Relaxed structures from a DFT study of Ge on Si's site at the Lomer edge dislocation in Si (Fd-3m)

They can include metastable forms and reference structures, such as a clean host or a free molecule. Learned potentials proposed many of the starting structures, and made any amorphous part.

The defect in the dipole's cell (GeSi559), relaxed in r2SCAN:
560
Lattice="19.118 -19.3038 -1.9265 19.1181 19.3038 1.9234 0 0 15.3992" pbc="T T T"
Si 19.198 -17.249 -0.001
Si 21.215 -15.867 -0.002
Si 17.39 -15.84 -0.001
Si 15.893 -11.679 -0.001
Si 19.627 -11.74 -0.002
Si 23.467 -11.735 -0.001
Si 12.126 -11.554 -0.001
Si 25.446 -10.372 0
Si 10.194 -10.29 -0.001
Si 14.05 -10.291 -0.001
Si 17.782 -10.318 -0.001
Si 21.55 -10.346 -0.002
Si 8.273 -6.471 -0.001
Si 12.115 -6.471 -0.001
Si 15.825 -6.309 -0.001
Si 19.529 -6.194 -0.002
Si 23.395 -6.166 -0.003
Si 27.349 -6.033 -0.003
Si 31.275 -6.033 -0.003
Si 10.193 -5.237 -0.001
Si 6.49 -5.022 0
Si 13.897 -5.022 -0.001
Si 17.577 -4.815 -0.002
Si 21.394 -4.806 -0.002
Si 25.287 -4.738 -0.003
Si 33.337 -4.739 -0.002
Si 29.312 -4.567 0.004
Si 9.003 -1.244 -0.001
Si 11.384 -1.244 0
Si 5.41 -0.765 0
Si 14.976 -0.764 -0.001
Si 1.54 -0.709 0
Si 18.848 -0.709 -0.001
Si 22.721 -0.666 -0.002
Si 35.903 -0.666 -0.003
Si 26.66 -0.538 0.001
Si 31.965 -0.537 0.001
Si 18.849 -18.592 1.924
Si 17.579 -14.484 1.923
Si 21.394 -14.497 1.923
Si 19.531 -13.106 1.923
Si 23.394 -13.137 1.924
Si 15.826 -12.991 1.924
Si 10.194 -9.01 1.924
Si 14.05 -9.008 1.924
Si 17.782 -8.983 1.924
Si 21.551 -8.955 1.923
Si 25.449 -8.933 1.922
Si 29.312 -8.925 1.922
Si 8.262 -7.746 1.924
Si 12.125 -7.745 1.924
Si 15.893 -7.621 1.924
Si 19.627 -7.561 1.923
Si 23.469 -7.568 1.922
Si 27.375 -7.481 1.922
Si 10.193 -3.991 1.924
Si 6.583 -3.721 1.924
Si 13.805 -3.721 1.924
Si 17.388 -3.459 1.923
Si 21.215 -3.435 1.923
Si 25.162 -3.34 1.922
Si 33.463 -3.34 1.923
Si 29.312 -3.107 1.927
Si 8.505 -2.477 1.924
Si 11.882 -2.478 1.924
Si 4.986 -2.098 1.925
Si 15.401 -2.097 1.923
Si 19.197 -2.052 1.923
Si 23.055 -2.019 1.923
Si 35.569 -2.019 1.922
Si 27.056 -1.891 1.923
Si 31.569 -1.892 1.923
Si 7.939 1.895 1.924
Si 12.448 1.895 1.924
Si 3.937 2.021 1.925
Si 16.45 2.022 1.924
Si 20.308 2.055 1.923
Si 24.103 2.102 1.924
Si 34.522 2.103 1.923
Si 27.624 2.482 1.922
Si 31.001 2.481 1.923
Si 10.193 3.11 1.924
Si 6.043 3.343 1.924
Si 14.343 3.342 1.924
Si 18.291 3.437 1.924
Si 22.116 3.462 1.924
Si 25.701 3.724 1.923
Si 32.924 3.725 1.922
Si 29.313 3.996 1.923
Si 8.257 7.483 1.924
Si 12.131 7.483 1.925
Si 16.039 7.568 1.926
Si 19.879 7.563 1.924
Si 23.613 7.624 1.923
Si 27.38 7.749 1.923
Si 10.194 8.927 1.924
Si 14.06 8.931 1.927
Si 17.955 8.956 1.925
Si 21.724 8.985 1.923
Si 25.456 9.011 1.923
Si 23.681 12.995 1.923
Si 16.111 13.137 1.924
Si 19.976 13.109 1.924
Si 18.112 14.498 1.924
Si 21.928 14.488 1.924
Si 19.198 -17.249 3.848
Si 21.215 -15.867 3.848
Si 17.39 -15.84 3.848
Si 15.893 -11.679 3.849
Si 19.628 -11.739 3.848
Si 23.468 -11.733 3.848
Si 12.126 -11.554 3.849
Si 25.448 -10.368 3.847
Si 10.194 -10.29 3.849
Si 14.05 -10.291 3.849
Si 17.783 -10.318 3.849
Si 21.551 -10.345 3.848
Si 8.273 -6.471 3.849
Si 12.114 -6.471 3.849
Si 15.825 -6.309 3.849
Si 19.53 -6.194 3.848
Si 23.396 -6.166 3.847
Si 27.35 -6.033 3.847
Si 31.274 -6.034 3.847
Si 10.193 -5.237 3.849
Si 6.49 -5.022 3.849
Si 13.897 -5.022 3.849
Si 17.577 -4.815 3.848
Si 21.394 -4.806 3.848
Si 25.288 -4.738 3.847
Si 33.337 -4.739 3.848
Si 29.312 -4.569 3.848
Si 9.003 -1.244 3.849
Si 11.384 -1.244 3.849
Si 5.41 -0.765 3.85
Si 14.976 -0.764 3.848
Si 1.539 -0.709 3.85
Si 18.848 -0.709 3.848
Si 22.721 -0.666 3.848
Si 35.903 -0.665 3.847
Si 26.663 -0.541 3.848
Si 31.962 -0.541 3.847
Si 7.545 0.545 3.849
Si 12.841 0.545 3.849
Si 3.603 0.668 3.85
Si 16.784 0.668 3.849
Si 20.657 0.711 3.848
Si 24.528 0.768 3.848
Si 34.097 0.769 3.847
Si 28.121 1.248 3.847
Si 30.503 1.248 3.848
Si 10.193 4.572 3.849
Si 6.169 4.741 3.849
Si 14.218 4.74 3.849
Si 18.112 4.807 3.849
Si 21.928 4.818 3.849
Si 25.608 5.026 3.848
Si 33.016 5.026 3.847
Si 29.313 5.242 3.848
Si 8.231 6.035 3.849
Si 12.156 6.035 3.849
Si 19.976 6.196 3.849
Si 23.68 6.312 3.848
Si 27.391 6.475 3.848
Si 31.233 6.476 3.847
Si 17.955 10.347 3.849
Si 21.723 10.321 3.848
Si 25.456 10.295 3.848
Si 14.058 10.37 3.849
Si 16.037 11.734 3.849
Si 19.878 11.742 3.849
Si 23.613 11.682 3.848
Si 12.131 11.822 3.848
Si 22.117 15.844 3.849
Si 18.291 15.869 3.849
Si 20.308 17.251 3.848
Si 16.111 6.166 3.85
Si 18.849 -18.593 5.773
Si 17.578 -14.485 5.773
Si 21.394 -14.496 5.773
Si 19.53 -13.107 5.773
Si 23.395 -13.136 5.772
Si 15.826 -12.991 5.774
Si 10.194 -9.01 5.774
Si 14.05 -9.008 5.774
Si 17.782 -8.983 5.773
Si 21.551 -8.954 5.772
Si 25.449 -8.933 5.772
Si 29.312 -8.926 5.772
Si 8.262 -7.746 5.774
Si 12.125 -7.745 5.774
Si 15.893 -7.621 5.774
Si 19.627 -7.561 5.773
Si 23.469 -7.568 5.772
Si 27.375 -7.482 5.772
Si 10.193 -3.991 5.774
Si 6.583 -3.721 5.774
Si 13.805 -3.721 5.774
Si 17.388 -3.459 5.773
Si 21.215 -3.435 5.772
Si 25.162 -3.34 5.772
Si 33.463 -3.34 5.772
Si 29.313 -3.107 5.769
Si 8.505 -2.477 5.774
Si 11.882 -2.478 5.774
Si 4.986 -2.098 5.775
Si 15.401 -2.097 5.773
Si 19.197 -2.052 5.773
Si 23.055 -2.019 5.773
Si 35.569 -2.019 5.772
Si 27.056 -1.891 5.772
Si 31.569 -1.892 5.772
Si 7.939 1.895 5.774
Si 12.448 1.895 5.774
Si 3.938 2.021 5.775
Si 16.45 2.022 5.774
Si 20.308 2.055 5.773
Si 24.103 2.102 5.772
Si 34.522 2.103 5.771
Si 27.624 2.482 5.771
Si 31.001 2.481 5.773
Si 10.193 3.11 5.774
Si 6.044 3.343 5.774
Si 14.343 3.342 5.774
Si 18.291 3.437 5.774
Si 22.116 3.462 5.773
Si 25.701 3.724 5.772
Si 32.924 3.725 5.772
Si 29.313 3.996 5.772
Si 8.257 7.484 5.774
Si 12.131 7.484 5.774
Si 16.037 7.57 5.774
Si 19.879 7.563 5.774
Si 23.613 7.624 5.773
Si 27.38 7.749 5.773
Si 10.194 8.928 5.773
Si 14.057 8.935 5.774
Si 17.955 8.957 5.774
Si 21.723 8.985 5.773
Si 25.456 9.011 5.773
Si 23.68 12.994 5.773
Si 16.111 13.137 5.774
Si 19.975 13.109 5.774
Si 18.112 14.498 5.774
Si 21.928 14.488 5.773
Si 19.198 -17.249 7.698
Si 21.215 -15.867 7.698
Si 17.389 -15.841 7.698
Si 15.893 -11.679 7.699
Si 19.627 -11.74 7.698
Si 23.467 -11.734 7.697
Si 12.126 -11.554 7.698
Si 25.447 -10.371 7.696
Si 10.194 -10.29 7.699
Si 14.05 -10.292 7.698
Si 17.782 -10.319 7.698
Si 21.55 -10.346 7.697
Si 8.273 -6.471 7.699
Si 12.115 -6.471 7.699
Si 15.825 -6.309 7.698
Si 19.529 -6.194 7.698
Si 23.396 -6.166 7.697
Si 27.349 -6.033 7.697
Si 31.275 -6.033 7.697
Si 10.193 -5.237 7.699
Si 6.49 -5.022 7.699
Si 13.898 -5.022 7.699
Si 17.577 -4.815 7.698
Si 21.394 -4.806 7.697
Si 25.287 -4.738 7.696
Si 33.337 -4.739 7.697
Si 29.312 -4.568 7.691
Si 9.003 -1.244 7.699
Si 11.384 -1.244 7.699
Si 5.41 -0.765 7.699
Si 14.976 -0.764 7.698
Si 1.54 -0.709 7.7
Si 18.848 -0.709 7.698
Si 22.721 -0.666 7.698
Si 35.903 -0.666 7.696
Si 26.659 -0.537 7.694
Si 31.966 -0.537 7.694
Si 7.545 0.545 7.699
Si 12.841 0.545 7.699
Si 3.603 0.668 7.7
Si 16.784 0.668 7.698
Si 20.657 0.711 7.698
Si 24.527 0.77 7.696
Si 34.099 0.771 7.695
Si 28.121 1.248 7.695
Si 30.503 1.248 7.697
Si 10.194 4.572 7.699
Si 6.169 4.741 7.699
Si 14.218 4.74 7.699
Si 18.112 4.807 7.698
Si 21.928 4.818 7.698
Si 25.608 5.025 7.697
Si 33.016 5.026 7.697
Si 29.313 5.241 7.697
Si 8.232 6.036 7.699
Si 12.156 6.035 7.699
Si 16.11 6.167 7.698
Si 19.976 6.196 7.699
Si 23.68 6.312 7.698
Si 27.391 6.474 7.698
Si 31.233 6.475 7.697
Si 17.955 10.348 7.699
Si 21.723 10.321 7.698
Si 25.456 10.295 7.698
Si 14.058 10.37 7.699
Si 16.037 11.735 7.699
Si 19.878 11.742 7.699
Si 23.613 11.682 7.698
Si 12.131 11.822 7.698
Si 22.117 15.844 7.698
Si 18.291 15.869 7.699
Si 20.308 17.251 7.698
Si 18.848 -18.593 9.623
Si 17.578 -14.485 9.623
Si 21.394 -14.496 9.623
Si 19.53 -13.107 9.623
Si 23.395 -13.136 9.622
Si 15.826 -12.992 9.623
Si 10.194 -9.01 9.624
Si 14.049 -9.008 9.623
Si 17.782 -8.983 9.623
Si 21.549 -8.955 9.622
Si 25.445 -8.938 9.62
Si 29.312 -8.928 9.622
Si 8.262 -7.746 9.624
Si 12.125 -7.745 9.623
Si 15.893 -7.621 9.623
Si 19.626 -7.561 9.623
Si 23.467 -7.569 9.622
Si 27.37 -7.489 9.618
Si 10.193 -3.991 9.624
Si 6.583 -3.721 9.624
Si 13.805 -3.721 9.623
Si 17.388 -3.459 9.623
Si 21.215 -3.435 9.622
Si 25.164 -3.34 9.621
Si 33.461 -3.341 9.621
Si 29.312 -3.084 9.593
Si 8.505 -2.477 9.624
Si 11.882 -2.477 9.624
Si 4.986 -2.098 9.624
Si 15.401 -2.097 9.623
Si 19.197 -2.052 9.623
Si 23.056 -2.019 9.622
Si 35.568 -2.019 9.621
Si 27.055 -1.886 9.616
Si 31.569 -1.886 9.616
Si 7.939 1.895 9.624
Si 12.448 1.895 9.624
Si 3.937 2.022 9.624
Si 16.451 2.022 9.623
Si 20.308 2.055 9.623
Si 24.105 2.1 9.623
Si 34.52 2.102 9.622
Si 27.624 2.481 9.621
Si 31.001 2.48 9.622
Si 10.193 3.111 9.624
Si 6.043 3.343 9.624
Si 14.343 3.342 9.624
Si 18.291 3.437 9.623
Si 22.117 3.462 9.623
Si 25.701 3.724 9.622
Si 32.923 3.724 9.622
Si 29.313 3.995 9.622
Si 8.257 7.483 9.623
Si 12.131 7.483 9.624
Si 16.038 7.568 9.623
Si 19.879 7.563 9.623
Si 23.613 7.624 9.623
Si 27.38 7.749 9.623
Si 10.194 8.927 9.623
Si 14.059 8.932 9.622
Si 17.956 8.956 9.624
Si 21.724 8.985 9.623
Si 25.456 9.011 9.623
Si 23.681 12.994 9.623
Si 16.111 13.137 9.624
Si 19.976 13.109 9.624
Si 18.112 14.498 9.623
Si 21.928 14.488 9.623
Si 19.198 -17.249 11.548
Si 21.215 -15.867 11.547
Si 17.389 -15.841 11.548
Si 15.893 -11.679 11.548
Si 19.627 -11.74 11.548
Si 23.467 -11.734 11.547
Si 12.126 -11.555 11.548
Si 25.447 -10.371 11.547
Si 10.194 -10.29 11.549
Si 14.05 -10.292 11.548
Si 17.782 -10.318 11.548
Si 21.55 -10.346 11.547
Si 8.273 -6.471 11.549
Si 12.114 -6.471 11.548
Si 15.825 -6.309 11.548
Si 19.527 -6.194 11.547
Si 23.389 -6.167 11.547
Si 27.32 -6.057 11.547
Si 31.305 -6.058 11.547
Si 10.194 -5.237 11.549
Si 6.491 -5.022 11.549
Si 13.897 -5.022 11.548
Si 17.576 -4.815 11.548
Si 21.39 -4.806 11.547
Si 25.279 -4.74 11.547
Si 33.345 -4.74 11.547
Ge 29.312 -4.57 11.548
Si 9.003 -1.244 11.549
Si 11.384 -1.244 11.549
Si 5.41 -0.765 11.549
Si 14.976 -0.764 11.548
Si 1.539 -0.709 11.549
Si 18.849 -0.709 11.548
Si 22.722 -0.666 11.548
Si 35.902 -0.666 11.546
Si 26.665 -0.541 11.547
Si 31.96 -0.541 11.546
Si 7.545 0.545 11.549
Si 12.841 0.545 11.549
Si 3.603 0.668 11.549
Si 16.784 0.669 11.548
Si 20.658 0.711 11.548
Si 24.53 0.767 11.548
Si 34.095 0.768 11.546
Si 28.121 1.249 11.546
Si 30.503 1.248 11.547
Si 10.194 4.572 11.549
Si 6.169 4.741 11.549
Si 14.218 4.74 11.549
Si 18.112 4.807 11.548
Si 21.928 4.817 11.548
Si 25.608 5.025 11.547
Si 33.016 5.025 11.547
Si 29.313 5.241 11.547
Si 8.231 6.035 11.549
Si 12.156 6.035 11.549
Si 16.11 6.167 11.549
Si 19.976 6.196 11.548
Si 23.68 6.312 11.547
Si 27.391 6.474 11.547
Si 31.233 6.475 11.546
Si 17.956 10.347 11.549
Si 21.724 10.321 11.548
Si 25.457 10.295 11.548
Si 14.061 10.365 11.546
Si 16.039 11.734 11.549
Si 19.879 11.742 11.548
Si 23.613 11.682 11.548
Si 12.135 11.815 11.544
Si 22.117 15.844 11.548
Si 18.291 15.869 11.548
Si 20.308 17.251 11.548
Si 18.849 -18.593 13.473
Si 17.578 -14.485 13.473
Si 21.394 -14.496 13.472
Si 19.53 -13.107 13.472
Si 23.395 -13.136 13.472
Si 15.826 -12.992 13.473
Si 10.194 -9.01 13.474
Si 14.049 -9.008 13.473
Si 17.782 -8.983 13.473
Si 21.549 -8.955 13.472
Si 25.445 -8.939 13.475
Si 29.312 -8.927 13.471
Si 8.262 -7.746 13.474
Si 12.125 -7.745 13.473
Si 15.893 -7.621 13.473
Si 19.626 -7.561 13.473
Si 23.467 -7.569 13.472
Si 27.369 -7.489 13.476
Si 10.193 -3.992 13.474
Si 6.583 -3.721 13.474
Si 13.805 -3.721 13.473
Si 17.388 -3.459 13.473
Si 21.215 -3.435 13.472
Si 25.163 -3.34 13.472
Si 33.462 -3.341 13.473
Si 29.313 -3.083 13.502
Si 8.505 -2.477 13.474
Si 11.882 -2.477 13.474
Si 4.986 -2.098 13.474
Si 15.401 -2.097 13.473
Si 19.197 -2.052 13.473
Si 23.056 -2.019 13.473
Si 35.568 -2.019 13.471
Si 27.054 -1.886 13.477
Si 31.57 -1.886 13.477
Si 7.939 1.895 13.474
Si 12.448 1.895 13.474
Si 3.937 2.021 13.474
Si 16.451 2.022 13.473
Si 20.309 2.055 13.473
Si 24.104 2.101 13.473
Si 34.52 2.102 13.471
Si 27.624 2.481 13.471
Si 31.001 2.48 13.473
Si 10.193 3.11 13.474
Si 6.043 3.343 13.474
Si 14.343 3.342 13.474
Si 18.291 3.437 13.473
Si 22.117 3.462 13.473
Si 25.701 3.724 13.472
Si 32.923 3.724 13.472
Si 29.313 3.995 13.472
Si 8.256 7.483 13.474
Si 12.131 7.483 13.474
Si 16.038 7.569 13.474
Si 19.879 7.563 13.473
Si 23.613 7.624 13.472
Si 27.381 7.749 13.472
Si 10.194 8.925 13.474
Si 14.058 8.933 13.474
Si 17.955 8.956 13.474
Si 21.724 8.985 13.473
Si 25.456 9.011 13.473
Si 23.682 12.994 13.473
Si 16.117 13.137 13.474
Si 19.979 13.109 13.473
Si 18.116 14.498 13.473
Si 21.93 14.488 13.473
Si 7.545 0.545 15.399
Si 12.841 0.545 15.398
Si 3.603 0.668 15.399
Si 16.784 0.668 15.398
Si 20.657 0.711 15.398
Si 24.527 0.769 15.399
Si 34.098 0.771 15.398
Si 28.121 1.248 15.397
Si 30.504 1.248 15.398
Si 10.194 4.572 15.399
Si 6.169 4.741 15.399
Si 14.218 4.74 15.399
Si 18.112 4.807 15.398
Si 21.928 4.818 15.398
Si 25.608 5.025 15.397
Si 33.016 5.026 15.397
Si 29.313 5.241 15.397
Si 8.231 6.035 15.399
Si 12.156 6.035 15.399
Si 16.11 6.167 15.399
Si 19.976 6.196 15.398
Si 23.68 6.312 15.397
Si 27.391 6.474 15.397
Si 31.233 6.475 15.396
Si 17.956 10.347 15.399
Si 21.724 10.321 15.398
Si 25.457 10.295 15.398
Si 14.061 10.365 15.402
Si 16.038 11.734 15.399
Si 19.879 11.742 15.398
Si 23.613 11.682 15.398
Si 12.136 11.814 15.402
Si 22.117 15.844 15.398
Si 18.291 15.869 15.398
Si 20.308 17.251 15.398
